Relaxed surfaces of TiAs4Ba4 (P-43n)

Miller indices refer to the conventional cell with roughly a = 13.7 Å. A slab's termination, or an adsorbate's site, needn't be the most stable one. Unless it was free, the lattice is the bulk crystal's, which may come from another functional.

A (100) slab (32 As, 32 Ba and 8 Ti atoms), relaxed in r2SCAN with the first 34 atoms held:
72
Lattice="13.5275 0 0 0 13.5275 0 0 0 27.9595" pbc="T T F"
As 1.511 2.014 11.329
As 5.334 5.334 11.343
As 8.193 8.193 11.343
As 12.016 11.514 11.329
As 12.112 4.75 11.425
As 1.416 8.778 11.425
Ba 2.006 5.514 11.757
Ba 11.521 8.014 11.757
Ba 11.684 1.25 11.92
As 8.275 1.416 11.928
Ba 8.771 4.756 11.921
Ba 4.756 8.771 11.921
As 5.253 12.112 11.928
Ba 1.843 12.278 11.92
Ti 6.764 0 13.296
As 5.348 1.511 14.664
Ba 2.008 2.008 14.67
Ba 5.514 4.921 14.671
Ba 8.014 8.607 14.671
Ba 11.52 11.52 14.67
As 8.179 12.016 14.664
Ba 12.278 4.757 14.834
Ba 1.25 8.77 14.834
As 12.098 1.429 15.248
As 2.014 5.348 15.167
As 11.514 8.179 15.167
As 1.429 12.098 15.248
As 8.778 5.253 15.262
As 4.75 8.275 15.262
Ba 8.77 1.843 15.428
Ba 4.757 11.684 15.428
Ti 0 0 16.678
Ti 3.382 6.764 16.678
Ti 10.146 6.764 16.678
Ba 4.81 4.726 7.926
Ba 8.717 8.802 7.926
Ba 1.86 1.266 7.967
As 5.086 1.519 8.015
As 8.441 12.008 8.015
Ba 11.667 12.261 7.967
Ba 11.526 5.42 8.15
Ba 2.001 8.108 8.15
Ba 8.369 1.75 8.502
As 1.421 4.788 8.45
As 8.197 5.322 8.502
As 5.331 8.206 8.502
As 12.107 8.739 8.45
Ba 5.159 11.777 8.502
As 12.005 2.008 8.561
As 1.523 11.519 8.561
Ti 0.014 3.381 9.92
Ti 6.764 6.764 9.911
Ti 13.514 10.146 9.92
Ba 4.893 2.026 11.18
Ba 8.635 11.501 11.18
Ba 4.689 1.933 17.891
Ba 8.838 11.594 17.891
As 1.38 1.481 18.118
As 4.801 5.295 18.08
As 8.726 8.232 18.08
As 12.147 12.047 18.118
As 11.512 5.296 18.166
As 2.015 8.232 18.166
Ba 1.285 4.831 18.45
Ba 12.243 8.696 18.45
Ba 11.549 1.917 18.649
Ba 8.029 4.934 18.607
Ba 5.498 8.594 18.607
Ba 1.978 11.61 18.649
As 8.143 1.485 18.78
As 5.385 12.042 18.78
Ti 6.764 0 20.012

A (110) slab (64 As, 64 Ba and 16 Ti atoms), relaxed in r2SCAN:
144
Lattice="13.5275 0 0 0 19.1308 0 0 0 34.9308" pbc="T T F"
Ba 9.213 4.796 6.984
As 10.941 7.177 8.009
Ba 2.336 12.744 8.187
Ba 9.1 15.675 8.261
As 5.358 12.116 8.502
As 12.117 16.262 8.479
Ba 0.547 7.694 8.702
Ti 8.777 7.103 9.096
As 3.266 6.612 9.524
Ba 10.892 9.985 9.94
As 1.712 4.789 9.997
As 7.778 9.235 10.049
Ba 4.206 18.419 10.048
As 8.631 4.821 10.106
As 0.919 10.594 10.175
Ti 6.998 11.621 10.165
Ti 0.295 16.6 10.167
As 8.934 13.198 10.315
As 2.255 15.061 10.317
As 7.799 17.91 10.266
As 1.1 18.853 10.312
Ba 4.487 9.276 10.468
Ba 12.278 13.589 10.489
Ba 5.583 14.74 10.499
Ba 11.339 18.93 10.53
Ba 11.986 4.915 10.563
Ba 5.367 4.656 10.666
Ba 1.857 2.235 12.11
As 5.332 1.651 12.334
As 12.248 7.651 12.336
Ti 0.011 9.77 12.421
As 5.643 11.966 12.376
As 12.334 16.328 12.382
Ti 6.77 18.688 12.429
Ba 8.751 7.273 12.526
Ba 2.319 12.53 12.595
Ba 9.035 15.88 12.64
Ba 8.644 2.694 12.696
Ba 2.045 6.641 12.67
As 5.254 16.852 12.915
As 12.03 2.354 12.992
As 11.993 11.55 12.953
As 5.384 6.911 13.229
Ba 1.966 16.874 13.222
Ba 8.767 11.631 13.343
As 1.623 9.59 14.332
As 8.313 18.905 14.388
Ba 11.619 18.552 14.843
Ba 4.916 9.859 14.856
Ba 12.38 14.137 14.873
Ba 5.584 14.289 14.863
Ti 0.005 2.269 15.043
As 1.517 4.231 15.029
Ba 4.928 4.051 15.113
As 8.314 4.984 15.12
Ba 11.714 5.165 15.076
As 1.47 0.291 15.215
Ti 6.818 6.977 15.233
As 8.291 9.018 15.372
As 2.076 14.322 15.419
Ba 4.827 19.024 15.422
Ba 11.666 9.414 15.48
As 8.8 14.145 15.467
Ba 1.991 6.971 16.811
Ba 8.682 2.298 16.937
As 12.077 2.224 17.063
As 5.344 7.007 17.196
Ba 1.358 11.468 17.179
Ba 8.087 16.988 17.257
As 4.795 12.119 17.401
As 11.553 16.331 17.407
As 11.559 12.119 17.529
Ti 3.439 14.226 17.456
Ti 10.203 14.226 17.475
As 4.79 16.331 17.524
As 12.108 7.007 17.735
Ba 1.323 16.988 17.674
Ba 8.122 11.468 17.752
As 5.314 2.224 17.868
Ba 1.918 2.298 17.994
Ba 8.755 6.971 18.12
Ba 4.902 9.414 19.451
As 2.036 14.145 19.464
As 8.84 14.322 19.512
Ba 11.591 19.024 19.509
As 1.527 9.018 19.559
As 8.234 0.291 19.716
Ti 0.054 6.977 19.698
Ba 11.691 4.051 19.818
As 1.55 4.984 19.81
Ti 6.769 2.269 19.887
As 8.28 4.231 19.902
Ba 4.951 5.165 19.855
Ba 11.68 9.859 20.075
Ba 5.616 14.137 20.058
Ba 12.348 14.289 20.068
Ba 4.855 18.552 20.087
As 1.55 18.905 20.543
As 8.387 9.59 20.599
Ba 2.004 11.631 21.588
As 12.147 6.911 21.702
Ba 8.73 16.874 21.709
As 5.266 2.354 21.938
As 5.229 11.55 21.978
As 12.018 16.852 22.015
Ba 1.88 2.694 22.234
Ba 8.809 6.641 22.261
Ba 9.082 12.53 22.336
Ba 2.271 15.88 22.29
Ba 1.987 7.273 22.405
Ti 6.775 9.77 22.51
As 5.571 16.328 22.549
Ti 0.007 18.688 22.502
As 12.096 1.651 22.597
As 5.484 7.651 22.595
As 12.407 11.966 22.555
Ba 8.62 2.235 22.821
Ba 12.131 4.656 24.265
Ba 5.223 4.915 24.368
Ba 5.514 13.589 24.441
Ba 12.346 14.74 24.432
Ba 4.575 18.93 24.401
Ba 11.25 9.276 24.463
As 2.17 13.198 24.616
As 9.019 15.061 24.613
As 7.864 18.853 24.619
As 1.035 17.91 24.664
As 1.867 4.821 24.825
As 7.683 10.594 24.756
Ti 0.234 11.621 24.766
Ti 7.058 16.6 24.764
As 8.475 4.789 24.934
As 1.014 9.235 24.881
Ba 10.969 18.419 24.882
Ba 4.128 9.985 24.991
As 10.029 6.612 25.406
Ti 2.013 7.103 25.835
Ba 7.311 7.694 26.229
As 12.121 12.116 26.429
As 5.354 16.262 26.452
Ba 9.1 12.744 26.744
Ba 2.337 15.675 26.669
As 4.177 7.177 26.922
Ba 2.449 4.796 27.947

A (100) slab (32 As, 32 Ba and 8 Ti atoms), relaxed in r2SCAN with the first 22 atoms held:
72
Lattice="13.5275 0 0 0 13.5275 0 0 0 30.0852" pbc="T T F"
Ti 6.764 0 13.29
Ba 1.843 1.25 14.665
As 5.253 1.416 14.658
Ba 4.756 4.756 14.664
Ba 8.771 8.771 14.664
As 8.275 12.112 14.658
Ba 11.684 12.278 14.665
Ba 11.521 5.514 14.828
Ba 2.006 8.014 14.828
As 1.416 4.75 15.16
As 8.193 5.334 15.242
As 5.334 8.193 15.242
As 12.112 8.778 15.16
As 12.016 2.014 15.256
As 1.511 11.514 15.256
Ba 8.607 2.006 15.421
Ba 4.921 11.521 15.421
Ti 0 3.382 16.671
Ti 6.764 6.764 16.671
Ti 0 10.146 16.671
Ba 4.921 2.006 17.921
Ba 8.607 11.521 17.921
Ba 1.743 1.909 8.017
Ba 11.785 11.618 8.017
Ba 5.612 4.962 8.078
Ba 7.915 8.566 8.078
Ba 12.039 4.803 8.158
Ba 1.489 8.725 8.158
As 1.966 5.161 8.43
As 11.562 8.366 8.43
As 12.2 1.484 8.513
As 8.714 5.56 8.527
As 4.814 7.968 8.527
As 1.327 12.043 8.513
Ti 3.368 6.562 9.936
Ti 10.16 6.965 9.936
Ti 0 0 9.993
As 1.516 1.394 11.349
Ba 4.761 1.746 11.313
As 4.791 5.071 11.317
As 8.736 8.457 11.317
Ba 8.767 11.782 11.313
As 12.011 12.134 11.349
As 11.487 5.439 11.406
As 2.04 8.089 11.406
Ba 11.34 2.021 11.76
Ba 1.18 4.69 11.783
Ba 8.065 4.901 11.849
Ba 5.463 8.627 11.849
Ba 12.347 8.838 11.783
Ba 2.187 11.506 11.76
As 8.112 1.532 11.92
As 5.415 11.995 11.92
As 1.489 1.973 18.024
As 12.039 11.555 18.024
As 5.282 5.361 18.064
As 8.245 8.166 18.064
As 12.087 4.769 18.174
As 1.44 8.758 18.174
Ba 11.704 1.232 18.539
Ba 8.731 4.828 18.546
Ba 1.957 5.431 18.473
Ba 11.571 8.097 18.473
Ba 4.797 8.7 18.546
Ba 1.823 12.296 18.539
As 8.347 1.523 18.709
As 5.181 12.004 18.709
Ti 6.764 0 19.94
As 5.376 1.372 21.421
As 8.151 12.156 21.421
Ba 8.384 1.642 22.084
Ba 5.143 11.885 22.084

A (210) slab (64 As, 64 Ba and 16 Ti atoms), relaxed in r2SCAN with the first 71 atoms held:
144
Lattice="13.5275 0 0 0 30.2484 0 0 0 30.1825" pbc="T T F"
As 8.275 19.317 12.148
Ba 2.008 26.892 12.188
Ba 1.25 11.62 12.261
Ba 11.684 19.385 12.3
As 8.193 3.664 12.397
Ba 11.521 4.114 12.373
Ba 8.77 26.141 12.38
Ti 6.764 21.174 12.803
As 12.016 15.982 13.147
Ba 8.607 16.134 13.08
As 12.112 0.773 13.19
As 2.014 8.356 13.232
As 1.429 23.559 13.208
As 8.778 8.484 13.275
Ba 8.771 0.331 13.417
As 8.179 23.073 13.542
Ba 4.757 23.905 13.498
As 5.334 1.107 13.676
Ba 5.514 8.104 13.836
Ba 12.278 8.323 13.909
As 5.253 15.715 13.95
Ba 2.006 0.817 14.021
Ba 11.52 23.301 13.984
Ba 1.843 15.795 14.094
Ti 6.764 3.025 14.315
Ba 1.843 20.503 14.536
Ba 2.006 5.232 14.609
Ba 11.52 12.997 14.646
As 5.253 20.583 14.681
Ba 12.278 27.975 14.721
Ba 5.514 28.194 14.794
As 5.334 4.943 14.954
Ba 4.757 12.393 15.132
As 8.179 13.225 15.088
Ba 8.771 5.718 15.213
As 12.112 5.277 15.441
As 1.429 12.739 15.422
As 8.778 27.814 15.355
As 2.014 27.942 15.398
As 12.016 20.316 15.483
Ba 8.607 20.164 15.551
Ti 6.764 15.124 15.828
As 8.193 2.386 16.233
Ba 11.521 1.935 16.257
Ba 8.77 10.157 16.25
Ba 11.684 16.913 16.33
Ba 2.008 9.406 16.442
Ba 1.25 24.678 16.37
As 8.275 16.981 16.482
Ba 8.014 24.605 16.589
As 4.75 25.282 16.622
As 12.098 10.182 16.701
As 1.511 17.784 16.749
Ba 4.921 17.928 16.669
As 11.514 25.239 16.75
As 1.416 2.574 16.792
As 5.348 9.622 16.889
Ba 4.756 2.127 17.009
Ti 0 4.537 17.34
Ti 0 12.099 17.34
Ti 0 19.661 17.34
Ti 3.382 27.224 17.34
Ti 10.146 27.224 17.34
Ba 4.756 22.072 17.671
As 5.348 14.576 17.791
As 1.511 6.415 17.931
As 1.416 21.625 17.888
As 11.514 29.208 17.93
Ba 4.921 6.27 18.011
As 12.098 14.017 17.979
As 4.75 29.165 18.058
As 5.223 27.833 8.08
Ba 2.152 27.89 8.077
Ba 11.431 24.973 8.848
Ba 5.471 9.692 8.866
Ba 12.316 9.737 8.9
Ba 4.873 24.631 9.241
As 8.223 25.251 9.197
As 1.391 24.969 9.335
As 1.961 9.529 9.394
As 8.689 9.675 9.418
Ba 8.956 1.946 9.536
As 12.006 2.119 9.511
As 12.268 17.346 9.54
Ti 6.961 27.313 9.674
Ba 8.674 22.11 10.244
Ba 1.197 6.363 10.306
Ba 11.858 14.289 10.262
Ba 1.826 21.45 10.345
Ba 11.704 29.082 10.476
As 8.348 29.259 10.462
Ba 8.116 6.569 10.628
As 4.83 7.06 10.624
As 1.532 29.784 10.641
As 11.57 7.193 10.738
As 12.031 22.408 10.677
Ba 4.912 29.836 10.718
As 1.469 14.574 10.874
As 5.273 21.757 10.881
Ba 4.44 14.176 11.067
Ti 0.112 1.537 11.171
Ti 0.224 16.76 11.248
Ti 3.339 8.977 11.285
Ti 10.149 9.14 11.306
Ti 0.023 24.257 11.309
Ba 4.67 3.992 11.766
As 11.498 11.184 11.8
As 5.46 26.748 11.792
As 1.451 3.499 11.913
As 4.762 11.047 11.856
As 12.1 26.167 11.948
Ba 4.887 18.55 12.048
As 1.636 18.636 12.01
Ba 7.981 11.516 12.184
Ba 8.057 29.696 18.006
As 8.282 7.039 18.12
Ba 1.964 14.745 18.146
Ba 11.66 7.24 18.19
Ba 1.25 29.865 18.236
Ba 8.688 14.076 18.334
Ba 11.387 22.113 18.278
As 8.127 21.855 18.414
Ti 6.896 8.972 18.91
As 11.919 4.022 19.075
Ba 8.911 4.089 19.103
As 12.166 19.017 19.207
As 1.389 11.359 19.297
As 1.923 26.576 19.272
As 8.813 26.625 19.341
As 8.237 10.997 19.429
Ba 4.882 11.674 19.465
As 5.188 19.297 19.599
Ba 8.788 18.819 19.687
Ba 12.252 26.717 19.733
Ba 11.455 11.394 19.808
Ba 5.522 26.42 19.811
Ba 2.064 19.059 19.874
Ti 6.473 21.198 20.446
Ba 2.269 23.618 20.439
Ba 2.127 8.368 20.467
As 5.201 8.411 20.538
As 5.278 23.402 20.856
Ba 8.441 23.719 21.161
As 8.063 20.735 22.135

A (211) slab (64 As, 64 Ba and 16 Ti atoms), relaxed in r2SCAN with the first 60 atoms held:
144
Lattice="19.1308 0 0 0 23.4303 0 0 0 27.6683" pbc="T T F"
Ti 9.565 0 11.651
As 9.565 2.476 11.651
As 14.416 3.378 11.729
Ti 14.348 5.858 11.651
Ba 9.565 8.238 11.651
Ti 9.565 11.715 11.651
As 9.565 14.191 11.651
As 4.715 15.093 11.729
Ti 4.783 17.573 11.651
Ba 9.565 19.953 11.651
Ba 14.233 9.311 11.82
Ba 4.898 21.026 11.82
As 16.417 6.703 12.729
As 2.713 18.418 12.729
As 12.279 6.592 12.807
As 6.852 18.307 12.807
As 2.358 7.283 12.934
As 16.773 18.998 12.934
Ba 16.944 1.501 13.047
Ti 2.391 9.763 13.031
Ba 2.187 13.216 13.047
Ti 16.739 21.478 13.031
Ba 6.726 1.159 13.29
Ba 12.405 1.159 13.29
Ba 6.726 12.874 13.29
Ba 12.405 12.874 13.29
As 7.208 6.592 13.423
As 11.923 18.307 13.423
Ba 2.187 0.816 13.531
Ba 16.944 12.531 13.531
Ba 0 5.064 13.895
Ba 0 16.779 13.895
As 9.565 10.89 13.985
As 9.565 22.605 13.985
Ba 4.248 4.866 14.236
As 0.356 10.497 14.246
As 4.36 10.662 14.246
Ba 14.883 16.581 14.236
As 18.775 22.212 14.246
As 14.771 22.378 14.246
Ba 9.985 4.533 14.272
Ba 9.146 16.248 14.272
As 14.416 10.662 14.862
As 4.715 22.378 14.862
Ba 14.463 4.866 14.963
Ba 4.667 16.581 14.963
Ba 11.626 8.626 15.366
Ba 7.505 20.341 15.366
Ba 17.07 8.438 15.499
Ba 2.061 20.153 15.499
Ba 7.085 9.311 15.608
Ba 12.045 21.026 15.608
As 7.073 3.378 15.812
Ti 7.174 5.858 15.793
As 12.058 15.093 15.812
Ti 11.957 17.573 15.793
As 2.021 3.08 16.006
As 17.109 3.08 16.006
As 2.021 14.795 16.006
As 17.109 14.795 16.006
As 2.538 2.715 8.058
As 16.593 14.43 8.058
Ba 19.061 0.638 8.876
Ba 5.228 0.698 8.904
Ba 0.07 12.353 8.876
Ba 13.903 12.413 8.904
As 14.27 6.491 9.357
As 4.861 18.206 9.357
Ba 14.204 0.601 9.794
Ba 4.926 12.316 9.794
Ba 16.896 4.775 9.964
Ba 2.235 16.49 9.964
Ba 2.532 5.325 10.112
Ba 16.599 17.04 10.112
Ba 11.783 4.463 10.16
Ba 7.348 16.179 10.16
Ti 2.475 2.043 10.333
Ti 16.655 13.758 10.333
As 16.617 11.255 10.392
As 2.514 22.97 10.392
As 2.348 10.606 10.638
As 7.467 10.758 10.617
As 11.622 10.915 10.608
As 16.782 22.322 10.638
As 11.664 22.473 10.617
As 7.509 22.63 10.608
Ba 7.225 4.451 10.996
Ba 11.905 16.167 10.996
As 0.32 2.987 11.269
As 18.811 14.702 11.269
As 4.496 2.964 11.474
Ba 18.587 8.902 11.48
As 14.634 14.68 11.474
Ba 0.543 20.618 11.48
Ba 5.306 8.667 11.766
Ba 13.825 20.383 11.766
As 12.096 2.854 16.067
Ba 2.52 8.384 16.115
As 7.034 14.57 16.067
Ba 16.611 20.099 16.115
Ba 9.191 1.008 16.798
Ba 9.94 12.723 16.798
As 0.148 6.478 17.024
As 5.153 6.586 16.977
As 9.137 6.842 17.014
As 18.983 18.193 17.024
As 13.978 18.301 16.977
As 9.994 18.557 17.014
Ba 14.815 1.009 17.111
Ti 19.1 3.989 17.103
As 14.353 7.196 17.096
Ba 4.315 12.724 17.111
Ti 0.031 15.704 17.103
As 4.778 18.912 17.096
Ba 4.685 1.286 17.23
Ba 14.446 13.001 17.23
Ti 14.292 9.642 17.277
Ti 4.839 21.357 17.277
Ba 0.288 0.637 17.538
Ba 18.843 12.352 17.538
As 12.138 10.546 18.109
As 16.351 10.533 18.137
As 2.78 22.248 18.137
As 6.992 22.261 18.109
As 7.138 11.266 18.194
As 11.993 22.981 18.194
Ti 11.971 2.041 18.501
Ba 11.906 5.488 18.478
Ti 7.16 13.756 18.501
Ba 7.225 17.204 18.478
Ba 2.577 5.136 18.68
Ba 16.554 16.852 18.68
Ba 7.526 4.684 18.891
Ba 16.43 5.192 18.906
Ba 11.605 16.399 18.891
Ba 2.701 16.907 18.906
As 13.977 3.141 19.34
Ba 9.427 9.497 19.295
As 5.154 14.856 19.34
Ba 9.703 21.213 19.295
As 9.954 2.96 19.448
As 0.053 3.318 19.396
As 9.176 14.675 19.448
As 19.077 15.033 19.396
